Relaxed surfaces of K2La2Ti3O10 (I4/mmm)

Miller indices refer to the conventional cell with roughly a = 3.9 Å, c = 29.8 Å. A slab's termination, or an adsorbate's site, needn't be the most stable one. Unless it was free, the lattice is the bulk crystal's, which may come from another functional.

A (101) slab (12 K, 12 La, 60 O and 18 Ti atoms), relaxed in r2SCAN with the first 36 atoms held:
102
Lattice="7.7622 0 0 -1.9405 14.9808 0 0 0 27.1852" pbc="T T F"
O 1.941 14.729 11.668
O 5.822 14.729 11.668
La 1.941 1.865 11.945
La 5.822 1.865 11.945
O 0 3.505 12.159
O 3.881 3.505 12.159
K 1.941 5.869 12.468
K 5.822 5.869 12.468
O 1.941 8.601 12.825
O 5.822 8.601 12.825
Ti 1.941 10.327 13.05
Ti 5.822 10.327 13.05
O 0 10.722 13.102
O 3.881 10.722 13.102
O 1.941 12.579 13.344
O 5.822 12.579 13.344
O 0 14.478 13.593
Ti 1.941 14.478 13.593
O 3.881 14.478 13.593
Ti 5.822 14.478 13.593
O 0 1.396 13.841
O 3.881 1.396 13.841
O 1.941 3.253 14.083
O 5.822 3.253 14.083
Ti 0 3.648 14.135
Ti 3.881 3.648 14.135
O 0 5.374 14.36
O 3.881 5.374 14.36
K 0 8.106 14.717
K 3.881 8.106 14.717
O 1.941 10.47 15.026
O 5.822 10.47 15.026
La 0 12.11 15.24
La 3.881 12.11 15.24
O 1.941 14.227 15.517
O 5.822 14.227 15.517
O -0.001 0.721 7.896
O 3.881 0.94 8.102
La 5.905 2.234 8.249
La 1.856 2.232 8.25
O 0 3.88 8.292
O 3.881 3.803 8.38
K 1.873 6.498 8.564
K 5.889 6.504 8.563
O 1.923 9.163 8.98
O 5.839 9.175 8.973
Ti 1.936 10.853 9.327
Ti 5.825 10.863 9.32
O -0.007 11.227 9.297
O 3.889 11.207 9.297
O 1.948 13.069 9.446
O 5.815 13.154 9.629
Ti 1.941 14.803 9.606
Ti 5.821 14.977 9.631
O 2.017 0.336 9.866
O 5.745 0.344 9.867
O 0.003 1.956 10.156
O 2.016 3.662 10.244
O 5.747 3.66 10.244
Ti 0 4.068 10.22
Ti 3.882 4.262 10.189
O 3.883 5.997 10.309
O -0.001 5.83 10.396
K -0.003 8.638 10.834
K 3.884 8.672 10.812
O 5.824 10.943 11.19
O 1.939 10.975 11.18
La -0.039 12.672 11.376
La 3.92 12.671 11.373
La 1.98 1.303 15.809
La 5.783 1.305 15.813
O 0.002 3.001 16.005
O 3.879 3.032 15.995
K 1.944 5.338 16.351
K 5.818 5.303 16.374
O 1.942 8.145 16.789
O 5.82 7.979 16.876
O -0.075 10.313 16.941
O 3.956 10.316 16.941
Ti 5.821 9.714 16.997
Ti 1.941 9.907 16.965
O 1.938 12.019 17.029
O -0.076 13.639 17.319
O 3.958 13.632 17.318
O 3.887 0.821 17.556
Ti 1.941 13.979 17.554
Ti 5.821 14.153 17.579
O -0.008 0.906 17.74
O 1.948 2.748 17.888
O 5.814 2.768 17.888
Ti 0.004 3.122 17.858
Ti 3.878 3.113 17.865
O 0.017 4.812 18.205
O 3.864 4.8 18.212
K 0.068 7.477 18.621
K 3.814 7.471 18.622
O 5.822 10.172 18.805
O 1.941 10.095 18.893
La 0.084 11.743 18.935
La 3.798 11.742 18.936
O 5.822 13.036 19.083
O 1.941 13.254 19.289
